Relaxed structures: I4/mmm TiAl3(001) on Fm-3m Ag(111)

6 cells of TiAl3(001) on 12 of Ag(111), with [120] along [10-1]; the film is strained by +3.0% and −3.8% in the plane and +0.2% along its normal. The learned potential PET-MAD placed the film on the substrate, for up to three pairs of terminations. DFT then relaxed up to 6 Å on each side of the interface, with the rest of the substrate held and the rest of the film rigid, and the same atoms of each slab alone.

The interface (60 Ag, 54 Al and 18 Ti atoms), relaxed in r2SCAN+rVV10:
132
Lattice="-8.6606 0 0 2.8869 -10.0004 0 0 0 35.84" pbc="T T F"
Ag -5.772 -8.335 6.728
Ag -2.886 -8.335 6.728
Ag 0.001 -8.335 6.728
Ag -4.329 -5.835 6.728
Ag -1.442 -5.835 6.728
Ag 1.445 -5.835 6.728
Ag -5.772 -3.334 6.728
Ag -2.886 -3.334 6.728
Ag 0.001 -3.334 6.728
Ag -7.216 -0.834 6.728
Ag -4.329 -0.834 6.728
Ag -1.442 -0.834 6.728
Ag -4.329 -7.504 9.087
Ag -1.442 -7.504 9.087
Ag 1.445 -7.504 9.087
Ag -5.773 -5.004 9.087
Ag -2.886 -5.004 9.087
Ag 0.001 -5.004 9.087
Ag -7.216 -2.504 9.087
Ag -4.329 -2.504 9.087
Ag -1.442 -2.504 9.087
Ag -5.773 -0.004 9.087
Ag -2.886 -0.004 9.087
Ag 0.001 -0.004 9.087
Ag -4.33 -9.167 11.437
Ag -1.443 -9.167 11.437
Ag 1.443 -9.167 11.437
Ag -5.774 -6.667 11.437
Ag -2.887 -6.667 11.437
Ag 0 -6.667 11.437
Ag -7.217 -4.167 11.437
Ag -4.33 -4.167 11.437
Ag -1.443 -4.167 11.437
Ag -5.774 -1.667 11.437
Ag -2.887 -1.667 11.437
Ag 0 -1.667 11.437
Ag -5.825 -8.317 13.697
Ag -4.324 -5.807 13.748
Ag -1.415 -0.873 13.729
Ag -2.931 -8.326 13.81
Ag -0.028 -8.342 13.779
Ag -1.42 -5.847 13.816
Ag -2.803 -3.363 13.768
Ag 0.048 -3.358 13.819
Ag -5.739 -3.326 13.783
Ag -7.205 -0.832 13.781
Ag -4.344 -0.833 13.757
Ag 1.453 -5.836 13.853
Ag -5.771 -9.904 16.023
Ag -4.564 -7.425 16.048
Ag -2.83 -0.102 16.024
Ag -4.126 -2.536 16.058
Ag -1.571 -7.572 16.198
Ag 1.256 -7.526 16.213
Ag -2.907 -5.086 16.163
Ag -5.793 -4.883 16.196
Ag -1.264 -2.493 16.217
Ag -7.09 -2.402 16.19
Ag -2.856 -9.996 16.268
Ag -0.019 -5.016 16.294
Ti -0.296 -9.131 18.493
Al -6.213 -8.415 18.454
Ti -3.524 -7.53 18.501
Ti 1.705 -5.907 18.532
Al -4.351 -5.043 18.507
Ti -1.749 -4.166 18.528
Al 0.879 -3.454 18.512
Ti -5.185 -2.557 18.507
Al -2.513 -1.665 18.459
Ti 0.216 -0.951 18.494
Al -0.925 -6.62 18.555
Al -5.811 -0.046 18.814
Al 0.726 -7.53 20.646
Al -5.288 -6.71 20.634
Al -6.053 -4.224 20.649
Al -3.425 -3.371 20.636
Al -0.781 -2.546 20.643
Al -1.477 -0.04 20.61
Al -4.633 -9.213 20.677
Al -1.927 -8.341 20.682
Al -2.661 -5.854 20.652
Al -0.024 -5.036 20.673
Al -6.796 -1.744 20.681
Al -4.094 -0.87 20.677
Al -0.26 -9.201 22.789
Ti 2.383 -8.376 22.787
Al -3.637 -7.535 22.79
Ti -0.989 -6.704 22.797
Al 1.661 -5.877 22.784
Ti -4.359 -5.04 22.794
Al -1.718 -4.202 22.785
Ti 0.932 -3.375 22.796
Al -5.082 -2.545 22.789
Ti -2.442 -1.703 22.788
Al 0.2 -0.879 22.789
Ti -5.804 -0.04 22.793
Al -4.601 -9.206 24.924
Al -1.953 -8.374 24.931
Al 0.692 -7.539 24.924
Al -5.321 -6.707 24.931
Al -2.676 -5.872 24.924
Al -0.028 -5.04 24.931
Al -6.044 -4.206 24.924
Al -3.397 -3.374 24.931
Al -0.752 -2.539 24.924
Al -6.764 -1.707 24.931
Al -4.12 -0.872 24.924
Al -1.472 -0.04 24.931
Al 2.374 -8.375 27.024
Al -0.994 -6.708 27.024
Al -4.362 -5.041 27.024
Al 0.931 -3.375 27.024
Al -2.437 -1.708 27.024
Al -5.805 -0.041 27.024
Ti -0.271 -9.208 27.075
Ti -3.639 -7.541 27.075
Ti 1.654 -5.875 27.075
Ti -1.714 -4.208 27.075
Ti -5.082 -2.541 27.075
Ti 0.21 -0.874 27.075
Al -4.603 -9.208 29.129
Al -1.957 -8.373 29.131
Al 0.689 -7.541 29.129
Al -5.325 -6.706 29.131
Al -2.679 -5.875 29.129
Al -0.033 -5.039 29.131
Al -6.047 -4.208 29.129
Al -3.401 -3.372 29.131
Al -0.754 -2.541 29.129
Al -6.769 -1.706 29.131
Al -4.122 -0.874 29.129
Al -1.476 -0.039 29.131

The strained slab of I4/mmm TiAl3(001) alone (54 Al and 18 Ti atoms), relaxed in r2SCAN+rVV10:
72
Lattice="-8.6606 0 0 2.8869 -10.0004 0 0 0 24" pbc="T T F"
Al 2.379 -8.373 6.634
Al -0.989 -6.706 6.634
Al -4.357 -5.039 6.634
Al 0.936 -3.372 6.634
Al -2.432 -1.706 6.634
Al -5.8 -0.039 6.634
Ti -0.267 -9.206 6.735
Ti -3.635 -7.539 6.735
Ti 1.657 -5.873 6.735
Ti -1.711 -4.206 6.735
Ti -5.079 -2.539 6.735
Ti 0.214 -0.872 6.735
Al -4.597 -9.206 8.828
Al -1.951 -8.373 8.828
Al 0.695 -7.539 8.828
Al -5.319 -6.706 8.828
Al -2.673 -5.872 8.828
Al -0.027 -5.039 8.828
Al -6.041 -4.206 8.828
Al -3.395 -3.372 8.828
Al -0.748 -2.539 8.828
Al -6.763 -1.706 8.828
Al -4.116 -0.872 8.828
Al -1.47 -0.039 8.828
Al -0.266 -9.206 10.953
Ti 2.38 -8.372 10.998
Al -3.634 -7.539 10.953
Ti -0.988 -6.705 10.998
Al 1.658 -5.872 10.953
Ti -4.356 -5.039 10.998
Al -1.71 -4.205 10.953
Ti 0.936 -3.372 10.998
Al -5.078 -2.538 10.953
Ti -2.432 -1.705 10.998
Al 0.215 -0.872 10.953
Ti -5.8 -0.038 10.998
Al -4.597 -9.204 13.117
Al -1.949 -8.372 13.124
Al 0.696 -7.537 13.117
Al -5.317 -6.706 13.124
Al -2.672 -5.871 13.117
Al -0.025 -5.039 13.124
Al -6.041 -4.204 13.117
Al -3.393 -3.372 13.124
Al -0.748 -2.537 13.117
Al -6.761 -1.705 13.124
Al -4.116 -0.871 13.117
Al -1.468 -0.039 13.124
Al 2.378 -8.373 15.218
Al -0.99 -6.707 15.218
Al -4.358 -5.04 15.218
Al 0.934 -3.373 15.218
Al -2.433 -1.706 15.218
Al -5.801 -0.04 15.218
Ti -0.267 -9.206 15.268
Ti -3.635 -7.54 15.268
Ti 1.657 -5.873 15.268
Ti -1.711 -4.206 15.268
Ti -5.079 -2.539 15.268
Ti 0.214 -0.873 15.268
Al -4.6 -9.207 17.322
Al -1.954 -8.371 17.324
Al 0.693 -7.54 17.322
Al -5.322 -6.704 17.324
Al -2.675 -5.873 17.322
Al -0.029 -5.038 17.324
Al -6.043 -4.206 17.322
Al -3.397 -3.371 17.324
Al -0.751 -2.54 17.322
Al -6.765 -1.704 17.324
Al -4.119 -0.873 17.322
Al -1.473 -0.037 17.324

The interface (60 Ag, 54 Al and 18 Ti atoms), relaxed in r2SCAN+rVV10:
132
Lattice="-8.6606 0 0 2.8869 -10.0004 0 0 0 35.84" pbc="T T F"
Ag -5.772 -8.335 6.732
Ag -2.886 -8.335 6.732
Ag 0.001 -8.335 6.732
Ag -4.329 -5.835 6.732
Ag -1.442 -5.835 6.732
Ag 1.445 -5.835 6.732
Ag -5.772 -3.334 6.732
Ag -2.886 -3.334 6.732
Ag 0.001 -3.334 6.732
Ag -7.216 -0.834 6.732
Ag -4.329 -0.834 6.732
Ag -1.442 -0.834 6.732
Ag -4.329 -7.504 9.091
Ag -1.442 -7.504 9.091
Ag 1.445 -7.504 9.091
Ag -5.773 -5.004 9.091
Ag -2.886 -5.004 9.091
Ag 0.001 -5.004 9.091
Ag -7.216 -2.504 9.091
Ag -4.329 -2.504 9.091
Ag -1.442 -2.504 9.091
Ag -5.773 -0.004 9.091
Ag -2.886 -0.004 9.091
Ag 0.001 -0.004 9.091
Ag -4.33 -9.167 11.441
Ag -1.443 -9.167 11.441
Ag 1.443 -9.167 11.441
Ag -5.774 -6.667 11.441
Ag -2.887 -6.667 11.441
Ag 0 -6.667 11.441
Ag -7.217 -4.167 11.441
Ag -4.33 -4.167 11.441
Ag -1.443 -4.167 11.441
Ag -5.774 -1.667 11.441
Ag -2.887 -1.667 11.441
Ag 0 -1.667 11.441
Ag -7.259 -0.801 13.736
Ag -1.456 -0.834 13.746
Ag -5.794 -8.301 13.756
Ag -2.876 -8.33 13.806
Ag -0.009 -8.328 13.81
Ag -4.272 -5.828 13.756
Ag 1.459 -5.817 13.808
Ag -2.838 -3.37 13.757
Ag -5.741 -3.332 13.765
Ag 0.024 -3.346 13.777
Ag -4.338 -0.858 13.766
Ag -1.388 -5.856 13.884
Ag -7.15 -2.427 16.046
Ag 2.731 -9.88 16.12
Ag -4.405 -7.524 16.101
Ag -5.687 -5.015 16.105
Ag -4.184 -2.62 16.133
Ag -1.379 -2.445 16.099
Ag -5.838 -0.107 16.079
Ag -2.959 -0.038 16.104
Ag 1.306 -7.396 16.211
Ag -2.77 -5.091 16.241
Ag -1.55 -7.645 16.364
Ag 0.093 -4.837 16.351
Al 0.05 -8.673 18.43
Al -5.915 -7.96 18.402
Al -4.24 -4.424 18.402
Al -1.532 -3.743 18.434
Al -2.168 -1.205 18.394
Al -2.587 -9.388 18.503
Al -3.36 -6.918 18.456
Al -0.746 -6.209 18.474
Al -6.8 -5.467 18.457
Al -7.566 -2.99 18.503
Al -4.99 -1.92 18.477
Al -8.039 -0.455 18.5
Al 1.705 -9.549 20.508
Ti -4.319 -8.676 20.489
Ti 0.975 -7.06 20.478
Al -5.077 -6.192 20.529
Ti -2.465 -5.334 20.479
Ti -5.831 -3.707 20.486
Al -3.191 -2.843 20.502
Ti -0.529 -2.058 20.476
Ti -3.841 -0.334 20.472
Al -1.68 -7.828 20.558
Al 0.191 -4.566 20.557
Al -6.514 -1.192 20.622
Al -2.658 -9.518 22.641
Al -0.001 -8.692 22.634
Al -6.023 -7.864 22.637
Al -3.387 -7.016 22.643
Al -6.763 -5.372 22.644
Al -4.128 -4.524 22.636
Al -1.488 -3.699 22.634
Al -7.491 -2.87 22.64
Al -2.187 -1.195 22.629
Al -0.744 -6.195 22.651
Al -4.824 -2.025 22.652
Al -8.209 -0.362 22.654
Ti 1.662 -9.528 24.755
Al -4.353 -8.696 24.82
Ti -1.706 -7.861 24.755
Al 0.94 -7.029 24.82
Ti -5.074 -6.194 24.755
Al -2.428 -5.362 24.82
Ti 0.218 -4.528 24.755
Al -5.796 -3.695 24.82
Ti -3.149 -2.861 24.755
Al -0.504 -2.029 24.82
Ti -6.518 -1.194 24.755
Al -3.872 -0.362 24.82
Al -2.67 -9.529 26.965
Al -0.024 -8.695 26.957
Al -6.038 -7.862 26.965
Al -3.392 -7.028 26.957
Al -0.745 -6.196 26.965
Al -6.76 -5.362 26.957
Al -4.113 -4.529 26.965
Al -1.467 -3.695 26.957
Al -7.481 -2.862 26.965
Al -4.835 -2.028 26.957
Al -2.189 -1.196 26.965
Al -8.203 -0.361 26.957
Ti -4.358 -8.699 29.021
Ti 0.935 -7.032 29.021
Ti -2.433 -5.365 29.021
Ti -5.801 -3.699 29.021
Ti -0.508 -2.032 29.021
Ti -3.876 -0.365 29.021
Al 1.657 -9.533 29.111
Al -1.712 -7.867 29.111
Al -5.08 -6.2 29.111
Al 0.213 -4.533 29.111
Al -3.155 -2.866 29.111
Al -6.523 -1.2 29.111

The strained slab of I4/mmm TiAl3(001) alone (54 Al and 18 Ti atoms), relaxed in r2SCAN+rVV10:
72
Lattice="-8.6606 0 0 2.8869 -10.0004 0 0 0 24" pbc="T T F"
Al -2.672 -9.519 6.675
Al -0.026 -8.686 6.673
Al -6.04 -7.852 6.675
Al -3.394 -7.019 6.673
Al -0.748 -6.186 6.675
Al -6.762 -5.353 6.673
Al -4.116 -4.519 6.675
Al -1.469 -3.686 6.673
Al -7.484 -2.852 6.675
Al -4.837 -2.019 6.673
Al -2.191 -1.185 6.675
Al -8.205 -0.352 6.673
Ti -4.356 -8.686 8.706
Ti 0.936 -7.019 8.706
Ti -2.432 -5.352 8.706
Ti -5.8 -3.686 8.706
Ti -0.507 -2.019 8.706
Ti -3.875 -0.352 8.706
Al 1.658 -9.519 8.774
Al -1.71 -7.852 8.774
Al -5.078 -6.186 8.774
Al 0.215 -4.519 8.774
Al -3.153 -2.852 8.774
Al -6.521 -1.185 8.774
Al -2.672 -9.519 10.855
Al -0.026 -8.685 10.86
Al -6.04 -7.852 10.855
Al -3.394 -7.019 10.86
Al -0.747 -6.186 10.855
Al -6.762 -5.352 10.86
Al -4.115 -4.519 10.855
Al -1.469 -3.685 10.86
Al -7.483 -2.852 10.855
Al -4.837 -2.019 10.86
Al -2.191 -1.185 10.855
Al -8.205 -0.352 10.86
Ti 1.659 -9.518 12.971
Al -4.356 -8.686 13.037
Ti -1.71 -7.852 12.971
Al 0.936 -7.019 13.037
Ti -5.078 -6.185 12.971
Al -2.432 -5.353 13.037
Ti 0.215 -4.518 12.971
Al -5.8 -3.686 13.037
Ti -3.153 -2.852 12.971
Al -0.507 -2.019 13.037
Ti -6.521 -1.185 12.971
Al -3.875 -0.353 13.037
Al -2.673 -9.52 15.181
Al -0.027 -8.686 15.173
Al -6.041 -7.853 15.181
Al -3.395 -7.019 15.173
Al -0.749 -6.186 15.181
Al -6.763 -5.352 15.173
Al -4.117 -4.52 15.181
Al -1.471 -3.686 15.173
Al -7.485 -2.853 15.181
Al -4.839 -2.019 15.173
Al -2.192 -1.186 15.181
Al -8.207 -0.352 15.173
Ti -4.361 -8.689 17.237
Ti 0.932 -7.023 17.237
Ti -2.436 -5.356 17.237
Ti -5.805 -3.689 17.237
Ti -0.512 -2.022 17.237
Ti -3.88 -0.356 17.237
Al 1.653 -9.524 17.327
Al -1.715 -7.857 17.327
Al -5.083 -6.191 17.327
Al 0.21 -4.524 17.327
Al -3.158 -2.857 17.327
Al -6.527 -1.19 17.327
